Relaxed point defects in AgAlSe2 (I-42d)

Each is one defect in a periodic cell, named by the atoms that it adds and removes. Nearby atoms may have rearranged, and its site needn't be the most stable one. Unless it was free, the lattice is the bulk crystal's, which may come from another functional.

One interstitial Te atom (Ag12Al12Se24Te, charge -2), loosely relaxed in r2SCAN:
49
Lattice="-9.0043 3.0014 -5.4641 -3.0014 9.0043 5.4641 3.0014 9.0043 -5.4641" pbc="T T T"
Ag -6.377 10.677 -8.314
Al -2.767 11.741 -8.127
Se -7.47 13.321 -6.907
Se -4.335 10.603 -6.724
Ag -7.962 9.255 -6.33
Se -8.142 6.675 -5.723
Al -5.95 11.985 -5.56
Ag -8.833 3.073 -5.427
Ag -2.739 8.806 -5.45
Al -0.001 11.948 -5.397
Ag -8.988 15.001 -5.438
Al -5.993 5.848 -5.347
Se 0.784 8.103 -4.671
Se -7.242 10.533 -4.155
Se -4.703 13.505 -4.221
Se -7.079 16.452 -4.212
Se -4.636 7.42 -4.138
Se -1.483 10.653 -3.999
Se -7.039 4.219 -3.911
Te -10.187 17.016 -3.192
Ag -9.04 6.01 -3.043
Al -5.958 8.939 -2.861
Ag -9.188 11.901 -2.846
Al -5.98 14.945 -2.807
Al -0.141 9.111 -2.729
Al -0.126 14.953 -2.739
Ag -2.879 6.048 -2.646
Ag -3.237 12.071 -2.643
Ag -3.143 17.868 -2.544
Se -7.48 7.647 -1.57
Se -7.675 13.735 -1.557
Se -1.593 1.66 -1.412
Se -4.412 4.196 -1.382
Se -10.539 10.18 -1.367
Se -4.563 10.185 -1.377
Se -1.568 13.654 -1.392
Se -4.473 15.967 -1.319
Se -1.42 7.726 -1.249
Ag -6.178 12.037 -0.202
Ag -5.943 5.98 -0.132
Al -8.903 8.908 -0.123
Al -3.043 8.959 0.041
Al -2.865 14.783 0.341
Se -1.855 4.623 1.287
Se -7.579 10.337 1.275
Se -4.547 13.346 1.339
Se -4.381 7.499 1.387
Se -1.847 10.52 1.368
Al -3.001 12.169 2.881

One interstitial Te atom (Ag12Al12Se24Te), loosely relaxed in r2SCAN:
49
Lattice="-9.0043 3.0014 -5.4641 -3.0014 9.0043 5.4641 3.0014 9.0043 -5.4641" pbc="T T T"
Ag -6.045 10.205 -8.502
Se -7.467 13.24 -6.944
Se -4.288 10.821 -6.802
Se -8.166 7.144 -6.21
Al -5.94 6.1 -5.745
Ag -2.906 8.939 -5.47
Al -5.944 12.009 -5.545
Al -0.011 11.985 -5.484
Ag -8.91 3.106 -5.376
Se 0.947 7.776 -4.426
Se -7.112 16.241 -4.397
Se -7.074 4.518 -4.193
Se -4.723 7.517 -4.22
Se -7.214 10.53 -4.169
Se -4.628 13.441 -4.174
Se -1.399 10.615 -4.091
Ag -8.904 5.888 -2.888
Ag -3.024 6.058 -2.85
Al -5.862 3.043 -2.802
Al -5.984 8.98 -2.823
Al -0.127 9.092 -2.773
Ag -9.057 11.899 -2.791
Al -5.992 14.83 -2.818
Al -0.068 14.967 -2.683
Ag -3.088 17.894 -2.709
Ag -3.063 12.028 -2.62
Te -9.284 16.512 -2.623
Se -7.508 7.717 -1.498
Se -1.605 1.614 -1.396
Se -4.403 4.322 -1.418
Se -1.6 7.784 -1.424
Se -4.541 10.227 -1.381
Se -7.46 13.557 -1.42
Se -4.59 16.147 -1.426
Se -10.559 10.256 -1.329
Se -1.511 13.691 -1.276
Ag -6.01 6 -0.122
Al -8.958 8.994 -0.079
Ag -0.117 11.743 -0.114
Al -3.102 8.955 0.028
Ag -5.96 11.961 0.005
Al -3.101 14.918 -0.017
Ag -0.336 6.367 0.315
Se -7.691 10.432 1.338
Se -4.342 7.419 1.374
Se -1.824 10.416 1.408
Se -4.304 13.46 1.411
Se -1.792 4.445 1.466
Al -3.046 11.976 2.809

One interstitial Te atom (Ag12Al12Se24Te, charge +2), loosely relaxed in r2SCAN:
49
Lattice="-9.0043 3.0014 -5.4641 -3.0014 9.0043 5.4641 3.0014 9.0043 -5.4641" pbc="T T T"
Ag -6.184 9.12 -8.116
Se -7.221 12.989 -7.108
Se -7.566 7.288 -6.846
Se -4.432 10.641 -6.838
Ag -7.407 14.974 -5.683
Al -6.064 6.029 -5.47
Al -5.932 11.842 -5.438
Al -0.103 12.035 -5.429
Ag -3.156 14.88 -5.386
Ag -3.049 9.044 -5.286
Se -7.338 10.408 -4.162
Se -7.303 4.507 -4.117
Se -4.754 7.457 -4.066
Se 1.2 7.576 -4.126
Se -1.378 10.6 -3.999
Se -4.786 13.399 -3.984
Se -7.219 16.735 -3.963
Al -6.053 8.96 -2.773
Al -0.134 9.011 -2.76
Al -6.019 3.036 -2.722
Ag -3.018 5.95 -2.711
Ag -8.875 6.1 -2.701
Ag -8.909 11.882 -2.685
Al -6.006 15.041 -2.69
Ag -3.02 11.933 -2.319
Se -1.836 14.145 -1.676
Se -7.624 13.806 -1.468
Se -1.554 7.728 -1.353
Se -1.634 1.756 -1.332
Se -4.565 4.326 -1.33
Se -7.497 7.763 -1.268
Se -10.565 10.333 -1.331
Se -4.677 10.276 -1.3
Se -4.629 16.432 -1.34
Al -3.165 8.91 -0.07
Ag -0.069 0.091 -0.005
Ag -0.122 5.923 -0.017
Al -8.96 9.154 0.007
Te -1.11 12.127 -0.035
Ag -6.149 12.194 -0.043
Al -3.176 15.174 0.045
Se -4.395 7.444 1.308
Se -4.319 13.503 1.316
Se -1.75 4.448 1.438
Se -7.689 10.611 1.372
Se -1.981 10.224 1.597
Al -2.933 6.105 2.619
Ag -6.032 9.013 2.711
Al -3.128 12.041 2.8

One interstitial Te atom (Ag12Al12Se24Te, charge -1, atomic moments summing to 0.7 μB), loosely relaxed in r2SCAN:
49
Lattice="-9.0043 3.0014 -5.4641 -3.0014 9.0043 5.4641 3.0014 9.0043 -5.4641" pbc="T T T"
Ag -6.317 10.634 -8.355
Al -2.814 11.819 -8.146
Se -7.457 13.327 -6.909
Se -4.344 10.663 -6.722
Ag -8.014 9.318 -6.333
Se -8.151 6.733 -5.866
Ag -2.749 8.834 -5.488
Al -5.941 12.032 -5.521
Al -5.981 5.874 -5.393
Al -0.027 11.947 -5.413
Ag -8.942 14.969 -5.397
Se 0.802 8.048 -4.607
Se -4.663 7.458 -4.18
Se -7.236 10.547 -4.152
Se -4.683 13.526 -4.177
Se -7.078 16.485 -4.192
Se -7.098 4.278 -3.985
Se -1.494 10.653 -4.009
Ag -9.009 5.992 -3.103
Te -10.1 16.92 -3.078
Al -5.965 8.95 -2.847
Ag -9.157 11.9 -2.833
Al -5.973 14.968 -2.78
Ag -2.944 6.078 -2.671
Al -0.152 9.14 -2.718
Al -0.102 14.931 -2.716
Ag -3.206 12.088 -2.597
Ag -3.197 17.839 -2.592
Se -7.491 7.649 -1.568
Se -7.657 13.731 -1.551
Se -1.632 1.601 -1.4
Se -4.429 4.228 -1.39
Se -10.522 10.18 -1.38
Se -4.546 10.175 -1.369
Se -1.424 7.712 -1.279
Se -1.525 13.644 -1.309
Se -4.463 15.964 -1.284
Ag -6.146 12.032 -0.204
Ag -5.96 6.002 -0.126
Al -8.893 8.932 -0.117
Al -3.049 8.918 0.042
Ag -11.854 12.021 -0.004
Al -2.86 14.764 0.38
Se -1.839 4.577 1.299
Se -7.608 10.394 1.285
Se -4.369 7.465 1.407
Se -1.831 10.481 1.353
Se -4.533 13.355 1.378
Al -3.079 12.024 2.814

One interstitial Te atom (Ag12Al12Se24Te, charge +1, atomic moments summing to 0.7 μB), loosely relaxed in r2SCAN:
49
Lattice="-9.0043 3.0014 -5.4641 -3.0014 9.0043 5.4641 3.0014 9.0043 -5.4641" pbc="T T T"
Ag -6.061 10.409 -8.444
Ag -5.982 14.877 -8.234
Se -4.286 10.81 -6.759
Se -7.557 13.269 -6.834
Se -8.005 7.119 -6.498
Al -5.974 6.042 -5.655
Al -5.97 12.022 -5.516
Al -0.05 12.004 -5.469
Ag -8.965 3.126 -5.386
Ag -2.859 8.898 -5.438
Se -6.926 16.233 -4.46
Se 0.935 7.754 -4.373
Se -4.713 7.492 -4.232
Se -7.224 10.476 -4.211
Se -7.165 4.519 -4.142
Se -1.415 10.616 -4.075
Se -4.607 13.399 -4.138
Al -5.882 3.058 -2.789
Ag -3.016 6.043 -2.823
Al -5.957 8.977 -2.846
Ag -9.037 11.793 -2.81
Al -5.929 14.826 -2.787
Te -9.015 16.688 -2.771
Ag -3.11 17.857 -2.791
Al -0.159 9.105 -2.735
Al -0.039 14.96 -2.719
Ag -3.047 12.017 -2.56
Se -7.498 7.739 -1.532
Se -7.554 13.608 -1.505
Se -1.689 1.579 -1.371
Se -4.44 4.34 -1.401
Se -1.599 7.759 -1.404
Se -4.564 10.24 -1.368
Se -4.541 16.141 -1.403
Se -10.59 10.274 -1.32
Se -1.462 13.673 -1.29
Ag -6.068 6.016 -0.106
Al -8.905 9.074 -0.147
Ag -6.049 12.017 -0.061
Al -3.112 8.954 0.007
Al -3.061 14.873 -0.026
Ag -0.263 6.228 0.211
Ag -0.115 11.881 0.181
Se -7.689 10.477 1.336
Se -1.754 4.436 1.428
Se -4.334 7.406 1.352
Se -4.337 13.439 1.366
Se -1.842 10.384 1.456
Al -3.208 11.865 2.757
